Relaxed structures from a DFT study of Zr-Al divacancy in Zr4Al3 (P6/mmm)

They can include metastable forms and reference structures, such as a clean host or a free molecule. Learned potentials proposed many of the starting structures, and made any amorphous part.

A periodic cell (47 Al and 63 Zr atoms), relaxed in r2SCAN:
110
Lattice="5.443 -9.4276 0 -5.443 -9.4276 0 0 0 -21.5278" pbc="T T T"
Al 0.02 -14.153 -21.517
Al -4.066 -11.797 -21.525
Al -1.339 -11.789 -21.513
Al 1.372 -11.792 -21.508
Al -2.695 -9.44 -21.507
Al 2.729 -9.443 -21.52
Al -4.059 -7.084 -21.511
Al -1.341 -7.092 -21.493
Al 1.372 -7.092 -21.516
Al 0.013 -4.73 -21.515
Al -1.349 -2.37 -21.521
Zr -2.699 -14.158 -20.142
Zr -5.418 -9.444 -20.129
Zr -2.699 -4.733 -20.103
Zr 0.02 -9.445 -20.046
Zr 2.77 -7.883 -18.852
Zr 0.035 -15.735 -18.825
Zr 0.016 -12.576 -18.802
Zr -2.701 -11.024 -18.813
Zr 2.72 -11.013 -18.808
Zr -2.67 -7.896 -18.766
Zr 0.018 -6.338 -18.782
Zr 0.016 -3.157 -18.844
Zr -2.681 -14.15 -17.576
Zr 0.007 -0.029 -17.556
Zr -2.688 -4.74 -17.507
Zr 0.021 -9.441 -17.257
Al 1.503 -7.055 -16.318
Al -2.772 -9.477 -16.162
Al -0.004 -4.748 -16.213
Al -1.343 -2.376 -16.15
Al -1.312 -16.512 -16.138
Al 0.015 -14.169 -16.135
Al -1.373 -11.846 -16.129
Al 1.376 -11.823 -16.135
Al 2.764 -9.446 -16.143
Al -3.991 -7.079 -16.121
Al 1.359 -2.4 -16.138
Zr -1.068 -7.364 -15.365
Zr 2.718 -14.112 -14.723
Zr 5.411 -9.438 -14.743
Zr 2.675 -4.748 -14.745
Zr -0.007 -12.605 -13.471
Zr -2.729 -10.966 -13.482
Zr 2.727 -11.02 -13.482
Zr 2.624 -7.817 -13.509
Zr -0.005 -3.135 -13.459
Zr -0.041 -15.704 -13.438
Zr -2.905 -7.837 -13.373
Al 0.159 -6.084 -13.123
Zr -0.023 -9.396 -12.543
Zr 5.424 -9.405 -12.171
Zr 2.708 -14.109 -12.133
Zr 2.696 -4.699 -12.144
Al -0.033 -14.117 -10.783
Al -4.089 -11.755 -10.793
Al -1.372 -11.744 -10.825
Al 1.327 -11.736 -10.838
Al 4.066 -11.75 -10.796
Al -2.673 -9.37 -10.792
Al 2.67 -9.401 -10.843
Al 4.037 -7.055 -10.788
Al 1.364 -16.464 -10.742
Al 1.28 -7.091 -10.747
Al -0.043 -4.699 -10.707
Zr -0.008 -18.826 -9.394
Zr 2.672 -14.064 -9.379
Zr 0.005 -9.452 -9.448
Zr 2.693 -4.698 -9.371
Zr -0.009 -15.697 -8.089
Zr -0.013 -12.543 -8.105
Zr -2.722 -10.968 -8.107
Zr 2.696 -10.98 -8.109
Zr -2.747 -7.851 -8.085
Zr 2.696 -7.849 -8.099
Zr 0.003 -6.264 -8.076
Zr -0.018 -3.122 -8.084
Zr 0.006 -18.837 -6.803
Zr 2.713 -14.126 -6.802
Zr -0.006 -9.421 -6.831
Zr 2.707 -4.708 -6.794
Al 1.36 -16.491 -5.389
Al -0.002 -14.132 -5.394
Al -4.084 -11.774 -5.396
Al -1.362 -11.774 -5.398
Al 1.356 -11.774 -5.402
Al 4.078 -11.774 -5.394
Al -2.721 -9.419 -5.391
Al 2.717 -9.421 -5.398
Al -1.363 -7.065 -5.397
Al 1.355 -7.067 -5.391
Al 4.079 -7.065 -5.395
Al -0.006 -4.707 -5.389
Zr 0 -18.852 -3.986
Zr -2.719 -14.137 -3.986
Zr 2.722 -14.137 -3.984
Zr 0.002 -9.425 -3.986
Zr 0.009 -15.716 -2.691
Zr 0.009 -12.571 -2.69
Zr -2.712 -10.999 -2.69
Zr 2.726 -11.002 -2.69
Zr -2.713 -7.859 -2.683
Zr 2.726 -7.861 -2.693
Zr 0.007 -6.289 -2.684
Zr 0.006 -3.146 -2.692
Zr -2.707 -14.151 -1.399
Zr -5.429 -9.438 -1.397
Zr 0.013 -9.439 -1.389
Zr -2.707 -4.726 -1.39
Al -1.339 -16.511 -0.001

A periodic cell (47 Al and 63 Zr atoms), relaxed in r2SCAN:
110
Lattice="5.443 -9.4276 0 -5.443 -9.4276 0 0 0 -21.5278" pbc="T T T"
Al -1.346 -16.516 -21.499
Al 0.026 -14.157 -21.484
Al -1.34 -11.796 -21.488
Al 1.374 -11.807 -21.471
Al 2.722 -9.451 -21.488
Al -2.7 -9.443 -21.481
Al -4.06 -7.08 -21.479
Al -1.351 -7.088 -21.453
Al 1.364 -7.097 -21.481
Al -0.003 -4.738 -21.479
Al -1.36 -2.388 -21.484
Al 1.368 -2.379 -21.499
Zr 2.736 -4.738 -20.12
Zr 0.014 -0.025 -20.12
Zr 0.013 -9.45 -20.028
Zr -2.707 -4.74 -19.998
Zr 0.047 -15.725 -18.777
Zr -2.709 -11.042 -18.809
Zr 2.752 -7.889 -18.809
Zr -0.013 -3.189 -18.778
Zr 0.033 -12.594 -18.75
Zr 2.726 -11.039 -18.75
Zr -2.687 -7.864 -18.71
Zr -0.01 -6.319 -18.71
Zr -2.688 -14.161 -17.574
Zr 0 -0.039 -17.573
Zr 0.01 -9.446 -17.272
Zr -2.69 -4.768 -17.135
Al -2.817 -9.524 -16.197
Al 1.492 -7.036 -16.197
Al -1.317 -16.517 -16.144
Al -0.016 -14.168 -16.119
Al -1.371 -11.835 -16.139
Al 1.375 -11.809 -16.072
Al 2.77 -9.444 -16.139
Al -4.049 -7.131 -16.103
Al 0.035 -4.773 -16.103
Al -1.33 -2.356 -16.119
Al 1.355 -2.404 -16.144
Zr -1.133 -7.465 -15.474
Zr -2.696 -14.129 -14.762
Zr 5.419 -9.443 -14.762
Zr -0.067 -15.708 -13.465
Zr -0.056 -12.576 -13.494
Zr -2.718 -10.963 -13.497
Zr 2.755 -10.954 -13.494
Zr 2.689 -7.841 -13.498
Zr 0.029 -3.082 -13.465
Zr -2.892 -7.829 -13.351
Zr 0.062 -6.124 -13.351
Zr 2.694 -14.094 -12.745
Zr -0.047 -9.346 -12.557
Zr -0.011 -18.83 -12.152
Zr 2.705 -4.691 -12.152
Al 1.347 -11.761 -10.882
Al 1.344 -16.454 -10.777
Al 0.011 -14.109 -10.832
Al -4.087 -11.756 -10.797
Al 4.049 -11.778 -10.832
Al -1.349 -11.738 -10.834
Al -2.707 -9.402 -10.794
Al 2.675 -9.414 -10.835
Al 1.331 -7.071 -10.794
Al 4.059 -7.053 -10.797
Al -1.379 -7.038 -10.802
Al -0.03 -4.677 -10.777
Zr 2.706 -14.113 -9.502
Zr -0.011 -9.409 -9.456
Zr -2.728 -14.119 -9.372
Zr 5.427 -9.411 -9.372
Zr 0.001 -15.69 -8.113
Zr 0.003 -12.554 -8.13
Zr -2.719 -10.98 -8.112
Zr 2.706 -10.994 -8.13
Zr -2.723 -7.834 -8.11
Zr 2.704 -7.85 -8.112
Zr -0.018 -6.273 -8.11
Zr -0.02 -3.132 -8.113
Zr 2.717 -14.133 -6.836
Zr -0.004 -9.421 -6.828
Zr 5.439 -9.421 -6.8
Zr 2.718 -4.707 -6.8
Al 1.362 -16.491 -5.394
Al 0.004 -14.137 -5.398
Al -1.359 -11.78 -5.398
Al 1.36 -11.783 -5.402
Al 4.077 -11.785 -5.398
Al -2.719 -9.424 -5.394
Al 2.716 -9.427 -5.398
Al -1.363 -7.066 -5.393
Al 1.356 -7.071 -5.394
Al 4.081 -7.068 -5.395
Al -0.007 -4.712 -5.394
Al 1.359 -2.354 -5.395
Zr 0.001 -9.43 -3.975
Zr -2.72 -4.716 -3.974
Zr 2.722 -4.715 -3.982
Zr 0.001 -0.002 -3.982
Zr 0.008 -15.72 -2.675
Zr 0.008 -12.578 -2.673
Zr -2.714 -11.006 -2.678
Zr 2.724 -11.01 -2.673
Zr -2.715 -7.863 -2.667
Zr 2.724 -7.866 -2.678
Zr 0.003 -6.294 -2.667
Zr 0.002 -3.153 -2.675
Zr 0.01 -9.445 -1.364
Zr -2.712 -4.73 -1.364
Zr 2.73 -4.73 -1.376
Zr 0.009 -0.015 -1.376

A periodic cell (47 Al and 63 Zr atoms), relaxed in r2SCAN:
110
Lattice="5.443 -9.4276 0 -5.443 -9.4276 0 0 0 -21.5278" pbc="T T T"
Al -1.341 -16.507 -21.508
Al 0.042 -14.152 -21.469
Al -1.34 -11.795 -21.502
Al 1.38 -11.817 -21.46
Al 2.72 -9.451 -21.502
Al -2.706 -9.431 -21.495
Al -4.051 -7.056 -21.462
Al 1.356 -7.086 -21.495
Al -0.028 -4.733 -21.462
Al -1.373 -2.399 -21.469
Al 1.358 -2.378 -21.508
Al -1.366 -7.062 -21.442
Zr -5.43 -9.446 -20.142
Zr 0.01 -9.444 -20.062
Zr 2.731 -4.734 -20.142
Zr -2.711 -4.731 -19.684
Zr 0.003 -15.746 -18.814
Zr -0.02 -12.551 -18.793
Zr -2.722 -11.043 -18.831
Zr 2.715 -10.972 -18.793
Zr -2.681 -7.928 -18.759
Zr 2.76 -7.878 -18.831
Zr 0.042 -6.356 -18.759
Zr 0.028 -3.162 -18.814
Zr -2.682 -14.154 -17.572
Zr -0.009 -0.04 -17.572
Zr 0.011 -9.446 -17.306
Al -1.309 -16.514 -16.159
Al -0.021 -14.162 -16.179
Al 1.359 -11.781 -16.154
Al -2.842 -9.538 -16.229
Al -4.045 -7.136 -16.172
Al 1.517 -7.021 -16.229
Al 0.038 -4.778 -16.172
Al 1.349 -2.41 -16.159
Al -1.332 -2.349 -16.179
Al -1.378 -11.826 -16.149
Al 2.766 -9.433 -16.149
Zr -1.087 -7.544 -15.54
Zr -2.703 -4.746 -15.179
Zr -2.699 -14.124 -14.746
Zr 5.417 -9.438 -14.746
Zr -0.013 -15.678 -13.498
Zr 0.009 -12.597 -13.532
Zr -2.724 -10.955 -13.516
Zr 2.74 -11.021 -13.532
Zr 2.685 -7.832 -13.516
Zr -0.023 -3.114 -13.498
Zr -2.883 -7.781 -13.407
Zr 0.016 -6.108 -13.407
Zr -0.042 -9.355 -12.584
Zr 2.692 -14.09 -12.266
Zr -2.735 -14.112 -12.168
Zr 5.424 -9.401 -12.168
Al 1.332 -11.735 -10.855
Al 1.34 -16.461 -10.769
Al -0.009 -14.103 -10.811
Al 4.053 -11.757 -10.811
Al -4.086 -11.748 -10.803
Al -1.356 -11.726 -10.847
Al -2.708 -9.398 -10.813
Al 2.669 -9.403 -10.847
Al 1.328 -7.068 -10.813
Al -1.375 -7.046 -10.796
Al 4.053 -7.049 -10.803
Al -0.022 -4.677 -10.769
Zr -0.014 -9.403 -9.461
Zr -2.735 -14.113 -9.384
Zr 2.7 -14.105 -9.401
Zr 5.426 -9.402 -9.384
Zr -0.012 -15.691 -8.097
Zr -0.01 -12.541 -8.113
Zr -2.723 -10.973 -8.107
Zr 2.701 -10.976 -8.113
Zr -2.725 -7.84 -8.095
Zr 2.7 -7.843 -8.107
Zr -0.012 -6.274 -8.095
Zr -0.013 -3.122 -8.097
Zr -2.728 -14.129 -6.794
Zr 2.714 -14.128 -6.803
Zr -0.007 -9.415 -6.817
Zr 5.435 -9.416 -6.794
Al 1.358 -16.488 -5.38
Al -0.001 -14.132 -5.384
Al -1.363 -11.774 -5.388
Al 1.356 -11.777 -5.388
Al 4.075 -11.779 -5.384
Al -2.723 -9.418 -5.385
Al 2.714 -9.421 -5.388
Al -1.366 -7.062 -5.379
Al 1.354 -7.064 -5.385
Al 4.077 -7.063 -5.385
Al -0.008 -4.706 -5.38
Al 1.356 -2.349 -5.385
Zr 2.719 -14.137 -3.952
Zr -0.002 -9.424 -3.969
Zr 5.441 -9.424 -3.974
Zr 2.719 -4.71 -3.974
Zr 0.013 -15.71 -2.664
Zr 0.012 -12.576 -2.663
Zr -2.718 -11.001 -2.673
Zr 2.721 -11.012 -2.663
Zr 2.721 -7.861 -2.673
Zr -2.718 -7.849 -2.656
Zr -0.009 -6.285 -2.656
Zr -0.009 -3.152 -2.664
Zr 0.007 -9.439 -1.376
Zr 2.727 -4.724 -1.387
Zr 0.006 -0.01 -1.387
Zr -2.715 -4.725 -1.307

A periodic cell (47 Al and 63 Zr atoms), relaxed in r2SCAN:
110
Lattice="5.443 -9.4276 0 -5.443 -9.4276 0 0 0 -21.5278" pbc="T T T"
Al -1.335 -16.514 -21.494
Al 0.049 -14.16 -21.45
Al -1.335 -11.806 -21.486
Al 2.727 -9.46 -21.486
Al -4.053 -7.067 -21.484
Al -1.35 -7.09 -21.501
Al -0.017 -4.738 -21.484
Al -1.369 -2.409 -21.45
Al 1.361 -2.387 -21.494
Al 1.386 -11.828 -21.442
Zr -2.706 -14.162 -20.129
Zr 0.01 -0.023 -20.129
Zr 0.026 -9.473 -20.031
Zr -2.683 -4.781 -19.714
Zr -2.741 -8.028 -18.891
Zr 0.159 -6.354 -18.891
Zr 0.034 -15.731 -18.781
Zr -0.023 -12.542 -18.765
Zr -2.702 -11.022 -18.799
Zr 2.709 -10.965 -18.765
Zr 2.731 -7.885 -18.799
Zr -0.002 -3.181 -18.781
Zr -2.699 -14.125 -17.551
Zr 5.417 -9.439 -17.551
Zr -0.022 -9.39 -17.118
Zr -1.639 -6.588 -16.761
Al 1.201 -16.541 -16.068
Al -0.049 -14.129 -16.148
Al -1.394 -11.786 -16.118
Al 1.358 -11.781 -16.142
Al -4.074 -11.725 -16.138
Al 4.096 -11.736 -16.148
Al -2.763 -9.356 -16.125
Al 2.739 -9.4 -16.117
Al 1.319 -6.999 -16.125
Al 4.027 -7.048 -16.138
Al 0.117 -4.596 -16.067
Zr 2.706 -14.115 -14.991
Zr -2.717 -14.095 -14.724
Zr 5.401 -9.408 -14.725
Zr -0.043 -15.684 -13.466
Zr 0.003 -12.59 -13.503
Zr -2.753 -10.973 -13.482
Zr 2.737 -11.011 -13.503
Zr -2.768 -7.779 -13.538
Zr 2.714 -7.816 -13.482
Zr -0.044 -6.206 -13.538
Zr -0.004 -3.091 -13.466
Zr -0.014 -9.403 -12.611
Zr -0.013 -18.828 -12.155
Zr 2.708 -14.118 -12.234
Zr 2.704 -4.689 -12.155
Al -1.36 -7.072 -10.855
Al 1.361 -16.476 -10.802
Al -0.003 -14.112 -10.794
Al -4.084 -11.756 -10.789
Al 4.058 -11.767 -10.794
Al -1.353 -11.736 -10.827
Al 1.338 -11.745 -10.837
Al -2.697 -9.401 -10.835
Al 2.675 -9.41 -10.827
Al 1.326 -7.079 -10.835
Al 4.059 -7.056 -10.789
Al -0.02 -4.703 -10.802
Zr -0.01 -9.409 -9.462
Zr 2.711 -14.123 -9.393
Zr 5.433 -9.411 -9.382
Zr 2.712 -4.697 -9.382
Zr -0.004 -15.702 -8.096
Zr -0.003 -12.55 -8.106
Zr -2.717 -10.983 -8.105
Zr 2.706 -10.986 -8.106
Zr -2.717 -7.85 -8.113
Zr 2.705 -7.852 -8.105
Zr -0.008 -6.286 -8.113
Zr -0.008 -3.134 -8.096
Zr 2.72 -14.139 -6.8
Zr -0.002 -9.425 -6.817
Zr 5.442 -9.425 -6.795
Zr 2.72 -4.711 -6.795
Al 0.004 -14.142 -5.381
Al -1.357 -11.784 -5.385
Al 1.362 -11.786 -5.382
Al -2.717 -9.429 -5.389
Al 2.719 -9.431 -5.385
Al -4.079 -7.071 -5.385
Al -1.359 -7.073 -5.39
Al 1.36 -7.075 -5.389
Al 4.083 -7.072 -5.384
Al -0.002 -4.717 -5.385
Al -1.363 -2.361 -5.381
Al 1.361 -2.358 -5.384
Zr -2.717 -14.147 -3.975
Zr 0.004 -9.434 -3.966
Zr -2.718 -4.72 -3.953
Zr 0.002 -0.006 -3.975
Zr 0.018 -15.72 -2.662
Zr 0.017 -12.587 -2.656
Zr -2.713 -11.013 -2.673
Zr 2.728 -11.022 -2.656
Zr -2.713 -7.862 -2.674
Zr 2.73 -7.871 -2.673
Zr 0 -6.295 -2.674
Zr -0.003 -3.162 -2.662
Zr -2.708 -14.161 -1.385
Zr 0.018 -9.458 -1.368
Zr 0.01 -0.022 -1.385
Zr -2.711 -4.733 -1.308
Al -2.703 -9.459 -0.001
Al 1.379 -7.102 -0.001

A periodic cell (81 Al and 108 Zr atoms), relaxed in r2SCAN:
189
Lattice="0 0 -16.1459 8.1645 -14.1413 0 -8.1645 -14.1413 0" pbc="T T T"
Zr 0 -18.855 -14.744
Zr -2.721 -14.141 -14.744
Zr 2.721 -14.141 -14.744
Zr -5.443 -9.428 -14.744
Zr 0 -9.428 -14.744
Zr 5.443 -9.428 -14.744
Zr -2.721 -4.714 -14.744
Zr 2.721 -4.714 -14.744
Zr 0 0 -14.744
Zr 0 -25.14 -13.455
Zr 0 -21.998 -13.455
Zr -2.721 -20.426 -13.455
Zr 2.721 -20.426 -13.455
Zr -2.721 -17.284 -13.455
Zr 2.722 -17.284 -13.455
Zr -5.443 -15.713 -13.455
Zr 0 -15.713 -13.455
Zr 5.443 -15.713 -13.455
Zr -5.443 -12.57 -13.455
Zr 0 -12.57 -13.455
Zr 5.443 -12.57 -13.455
Zr -2.722 -10.999 -13.455
Zr 2.721 -10.999 -13.455
Zr -2.721 -7.856 -13.455
Zr 2.721 -7.856 -13.455
Zr 0 -6.285 -13.455
Zr 0 -3.143 -13.455
Zr 0 -18.855 -12.166
Zr -2.721 -14.141 -12.166
Zr 2.721 -14.141 -12.166
Zr -5.443 -9.428 -12.166
Zr 0 -9.428 -12.166
Zr 5.443 -9.428 -12.166
Zr -2.721 -4.714 -12.166
Zr 2.721 -4.714 -12.166
Zr 0 0 -12.166
Al 0 -23.569 -10.764
Al -1.361 -21.212 -10.764
Al 1.361 -21.212 -10.764
Al -2.721 -18.855 -10.764
Al 2.721 -18.855 -10.764
Al -4.082 -16.498 -10.764
Al -1.361 -16.498 -10.764
Al 1.361 -16.498 -10.764
Al 4.082 -16.498 -10.764
Al -5.443 -14.141 -10.764
Al 0 -14.141 -10.764
Al 5.443 -14.141 -10.764
Al -6.804 -11.784 -10.764
Al -4.082 -11.785 -10.764
Al -1.361 -11.784 -10.764
Al 1.361 -11.784 -10.764
Al 4.082 -11.784 -10.764
Al 6.804 -11.784 -10.764
Al -2.722 -9.428 -10.764
Al 2.721 -9.428 -10.764
Al -4.082 -7.071 -10.764
Al -1.361 -7.071 -10.764
Al 1.361 -7.071 -10.764
Al 4.082 -7.071 -10.764
Al 0 -4.714 -10.764
Al -1.361 -2.357 -10.764
Al 1.361 -2.357 -10.764
Zr 0 -18.855 -9.362
Zr -2.721 -14.141 -9.362
Zr 2.721 -14.141 -9.362
Zr -5.443 -9.428 -9.362
Zr 0 -9.428 -9.362
Zr 5.443 -9.428 -9.362
Zr -2.721 -4.714 -9.362
Zr 2.721 -4.714 -9.362
Zr 0 0 -9.362
Zr 0 -25.14 -8.073
Zr 0 -21.998 -8.073
Zr -2.721 -20.426 -8.073
Zr 2.721 -20.426 -8.073
Zr -2.721 -17.284 -8.073
Zr 2.722 -17.284 -8.073
Zr -5.443 -15.713 -8.073
Zr 0 -15.713 -8.073
Zr 5.443 -15.713 -8.073
Zr -5.443 -12.57 -8.073
Zr 0 -12.57 -8.073
Zr 5.443 -12.57 -8.073
Zr -2.722 -10.999 -8.073
Zr 2.721 -10.999 -8.073
Zr -2.721 -7.856 -8.073
Zr 2.721 -7.856 -8.073
Zr 0 -6.285 -8.073
Zr 0 -3.143 -8.073
Zr 0 -18.855 -6.784
Zr -2.721 -14.141 -6.784
Zr 2.721 -14.141 -6.784
Zr -5.443 -9.428 -6.784
Zr 0 -9.428 -6.784
Zr 5.443 -9.428 -6.784
Zr -2.721 -4.714 -6.784
Zr 2.721 -4.714 -6.784
Zr 0 0 -6.784
Al 0 -23.569 -5.382
Al -1.361 -21.212 -5.382
Al 1.361 -21.212 -5.382
Al -2.721 -18.855 -5.382
Al 2.721 -18.855 -5.382
Al -4.082 -16.498 -5.382
Al -1.361 -16.498 -5.382
Al 1.361 -16.498 -5.382
Al 4.082 -16.498 -5.382
Al -5.443 -14.141 -5.382
Al 0 -14.141 -5.382
Al 5.443 -14.141 -5.382
Al -6.804 -11.784 -5.382
Al -4.082 -11.785 -5.382
Al -1.361 -11.784 -5.382
Al 1.361 -11.784 -5.382
Al 4.082 -11.784 -5.382
Al 6.804 -11.784 -5.382
Al -2.722 -9.428 -5.382
Al 2.721 -9.428 -5.382
Al -4.082 -7.071 -5.382
Al -1.361 -7.071 -5.382
Al 1.361 -7.071 -5.382
Al 4.082 -7.071 -5.382
Al 0 -4.714 -5.382
Al -1.361 -2.357 -5.382
Al 1.361 -2.357 -5.382
Zr 0 -18.855 -3.98
Zr -2.721 -14.141 -3.98
Zr 2.721 -14.141 -3.98
Zr -5.443 -9.428 -3.98
Zr 0 -9.428 -3.98
Zr 5.443 -9.428 -3.98
Zr -2.721 -4.714 -3.98
Zr 2.721 -4.714 -3.98
Zr 0 0 -3.98
Zr 0 -25.14 -2.691
Zr 0 -21.998 -2.691
Zr -2.721 -20.426 -2.691
Zr 2.721 -20.426 -2.691
Zr -2.721 -17.284 -2.691
Zr 2.722 -17.284 -2.691
Zr -5.443 -15.713 -2.691
Zr 0 -15.713 -2.691
Zr 5.443 -15.713 -2.691
Zr -5.443 -12.57 -2.691
Zr 0 -12.57 -2.691
Zr 5.443 -12.57 -2.691
Zr -2.722 -10.999 -2.691
Zr 2.721 -10.999 -2.691
Zr -2.721 -7.856 -2.691
Zr 2.721 -7.856 -2.691
Zr 0 -6.285 -2.691
Zr 0 -3.143 -2.691
Zr 0 -18.855 -1.402
Zr -2.721 -14.141 -1.402
Zr 2.721 -14.141 -1.402
Zr -5.443 -9.428 -1.402
Zr 0 -9.428 -1.402
Zr 5.443 -9.428 -1.402
Zr -2.721 -4.714 -1.402
Zr 2.721 -4.714 -1.402
Zr 0 0 -1.402
Al 0 -23.569 0
Al -1.361 -21.212 0
Al 1.361 -21.212 0
Al -2.721 -18.855 0
Al 2.721 -18.855 0
Al -4.082 -16.498 0
Al -1.361 -16.498 0
Al 1.361 -16.498 0
Al 4.082 -16.498 0
Al -5.443 -14.141 0
Al 0 -14.141 0
Al 5.443 -14.141 0
Al -6.804 -11.784 0
Al -4.082 -11.785 0
Al -1.361 -11.784 0
Al 1.361 -11.784 0
Al 4.082 -11.784 0
Al 6.804 -11.784 0
Al -2.722 -9.428 0
Al 2.721 -9.428 0
Al -4.082 -7.071 0
Al -1.361 -7.071 0
Al 1.361 -7.071 0
Al 4.082 -7.071 0
Al 0 -4.714 0
Al -1.361 -2.357 0
Al 1.361 -2.357 0

A periodic cell (80 Al and 107 Zr atoms), relaxed in r2SCAN:
187
Lattice="0 0 -16.1459 8.1645 -14.1413 0 -8.1645 -14.1413 0" pbc="T T T"
Al 2.721 -18.846 -16.136
Al -1.352 -16.493 -16.132
Al 1.368 -16.482 -16.128
Al 4.07 -16.482 -16.123
Al 6.794 -16.493 -16.136
Al 0.017 -14.143 -16.128
Al 5.42 -14.142 -16.125
Al -1.353 -11.789 -16.136
Al 1.369 -11.802 -16.123
Al 4.07 -11.803 -16.125
Al 6.792 -11.79 -16.137
Al 2.721 -9.438 -16.136
Al 4.083 -7.073 -16.143
Al 1.358 -2.354 -16.143
Zr 0.004 -18.852 -14.737
Zr -5.431 -18.848 -14.744
Zr 5.441 -18.85 -14.743
Zr -2.718 -14.138 -14.737
Zr 8.156 -14.141 -14.743
Zr -5.444 -9.428 -14.749
Zr 0.003 -9.431 -14.743
Zr 5.439 -9.434 -14.743
Zr 2.706 -14.15 -14.628
Zr -0.009 -25.145 -13.454
Zr 0 -21.997 -13.454
Zr 2.721 -20.422 -13.453
Zr -2.73 -17.288 -13.464
Zr -5.442 -12.569 -13.454
Zr -2.718 -11.001 -13.453
Zr -2.719 -7.855 -13.457
Zr 2.722 -7.862 -13.452
Zr 0.004 -6.282 -13.455
Zr -0.005 -3.138 -13.452
Zr -2.715 -20.414 -13.45
Zr 2.707 -17.258 -13.401
Zr -5.43 -15.712 -13.45
Zr 0.037 -15.691 -13.417
Zr 5.42 -15.701 -13.406
Zr 0.015 -12.595 -13.401
Zr 5.415 -12.586 -13.405
Zr 2.72 -11.024 -13.406
Zr 0.027 -18.916 -12.167
Zr -5.426 -18.845 -12.164
Zr -2.761 -14.086 -12.167
Zr -5.444 -9.428 -12.169
Zr 0 -9.412 -12.169
Zr 5.442 -9.428 -12.169
Zr -2.708 -4.721 -12.169
Zr -0.001 0 -12.169
Zr 2.694 -14.157 -11.72
Al -1.358 -25.924 -10.766
Al 1.355 -25.926 -10.765
Al -0.003 -23.573 -10.765
Al -4.07 -21.188 -10.764
Al -1.365 -21.224 -10.761
Al 1.366 -21.223 -10.764
Al 2.735 -18.871 -10.767
Al -2.679 -18.82 -10.765
Al -6.778 -16.498 -10.764
Al -4.03 -16.478 -10.765
Al -5.456 -14.138 -10.761
Al -4.09 -11.774 -10.764
Al -1.368 -11.764 -10.767
Al -2.72 -9.421 -10.765
Al 2.722 -9.415 -10.763
Al -4.076 -7.072 -10.765
Al -1.355 -7.067 -10.762
Al 1.37 -7.061 -10.764
Al 0.013 -4.71 -10.764
Al -1.35 -2.362 -10.763
Al 1.288 -16.556 -10.749
Al 4.082 -16.536 -10.74
Al -0.087 -14.175 -10.749
Al 5.47 -14.146 -10.742
Al 1.327 -11.765 -10.74
Al 4.091 -11.758 -10.742
Zr 0.031 -18.906 -9.367
Zr -5.428 -18.846 -9.366
Zr -2.75 -14.088 -9.367
Zr 8.154 -14.141 -9.365
Zr -5.443 -9.427 -9.361
Zr 0.004 -9.42 -9.366
Zr 5.437 -9.436 -9.365
Zr -2.714 -4.713 -9.366
Zr -0.006 -25.143 -8.075
Zr -0.001 -21.996 -8.075
Zr -2.714 -20.414 -8.079
Zr 2.721 -20.425 -8.078
Zr -2.734 -17.291 -8.062
Zr 2.701 -17.314 -8.102
Zr -5.429 -15.712 -8.079
Zr -0.019 -15.723 -8.098
Zr 5.472 -15.731 -8.091
Zr -5.442 -12.571 -8.075
Zr -0.036 -12.572 -8.102
Zr 5.47 -12.554 -8.093
Zr -2.722 -10.999 -8.078
Zr 2.72 -10.964 -8.091
Zr -2.719 -7.854 -8.073
Zr 2.723 -7.858 -8.075
Zr 0.004 -6.282 -8.074
Zr -0.001 -3.14 -8.075
Zr 2.699 -14.153 -7.184
Zr 0.001 -18.857 -6.787
Zr 5.442 -18.853 -6.784
Zr -5.431 -18.848 -6.785
Zr -2.723 -14.139 -6.787
Zr 8.16 -14.142 -6.781
Zr -5.444 -9.428 -6.782
Zr 0.001 -9.429 -6.783
Zr 5.44 -9.43 -6.781
Al 1.359 -25.926 -5.382
Al -0.002 -23.57 -5.382
Al -1.361 -21.212 -5.383
Al 1.361 -21.212 -5.385
Al -2.719 -18.853 -5.381
Al 2.72 -18.843 -5.393
Al -4.079 -16.497 -5.381
Al -1.351 -16.492 -5.397
Al 1.374 -16.47 -5.428
Al 4.062 -16.47 -5.43
Al 6.793 -16.492 -5.39
Al -5.444 -14.14 -5.383
Al 0.031 -14.143 -5.428
Al 5.408 -14.142 -5.426
Al -4.082 -11.784 -5.385
Al -1.351 -11.791 -5.393
Al 1.375 -11.815 -5.429
Al 4.064 -11.814 -5.426
Al 6.792 -11.791 -5.389
Al -2.721 -9.428 -5.383
Al 2.721 -9.44 -5.39
Al -4.082 -7.069 -5.383
Al -1.36 -7.07 -5.382
Al 1.362 -7.071 -5.384
Al 4.083 -7.071 -5.385
Al 0 -4.712 -5.384
Al 1.36 -2.355 -5.385
Zr 2.72 -14.142 -4.05
Zr 0.002 -18.85 -3.984
Zr 5.439 -18.85 -3.983
Zr -2.716 -14.141 -3.985
Zr 8.159 -14.141 -3.981
Zr -5.443 -9.427 -3.981
Zr 0.002 -9.432 -3.983
Zr 5.44 -9.431 -3.981
Zr 2.721 -4.714 -3.98
Zr -0.011 -25.146 -2.694
Zr -0.003 -21.996 -2.692
Zr -2.721 -20.425 -2.692
Zr 2.721 -20.415 -2.694
Zr -2.713 -17.279 -2.693
Zr 2.719 -17.266 -2.701
Zr -5.442 -15.712 -2.692
Zr 0.014 -15.704 -2.702
Zr 5.427 -15.704 -2.7
Zr -5.443 -12.573 -2.692
Zr 0.014 -12.581 -2.701
Zr 5.425 -12.58 -2.7
Zr -2.713 -11.005 -2.694
Zr 2.72 -11.016 -2.7
Zr -2.719 -7.854 -2.692
Zr 2.721 -7.866 -2.694
Zr 0 -6.284 -2.692
Zr -0.01 -3.137 -2.694
Zr 0.004 -18.848 -1.397
Zr 5.438 -18.848 -1.399
Zr -2.714 -14.141 -1.397
Zr 2.721 -14.141 -1.407
Zr 8.156 -14.141 -1.399
Zr -5.444 -9.427 -1.403
Zr 0.003 -9.435 -1.399
Zr 5.438 -9.434 -1.399
Zr 2.721 -4.714 -1.401
Al 1.356 -25.927 -0.001
Al -0.004 -23.571 -0.001
Al -1.361 -21.212 0.001
Al 1.361 -21.209 0.001
Al 4.082 -21.208 -0.001
Al -2.716 -18.851 -0.001
Al -4.077 -16.495 -0.001
Al -5.443 -14.141 0.001
Al -4.08 -11.785 0.001
Al -2.719 -9.429 -0.001
Al -1.36 -7.07 -0.001
Al 1.362 -7.073 0.001
Al -0.002 -4.711 0.001
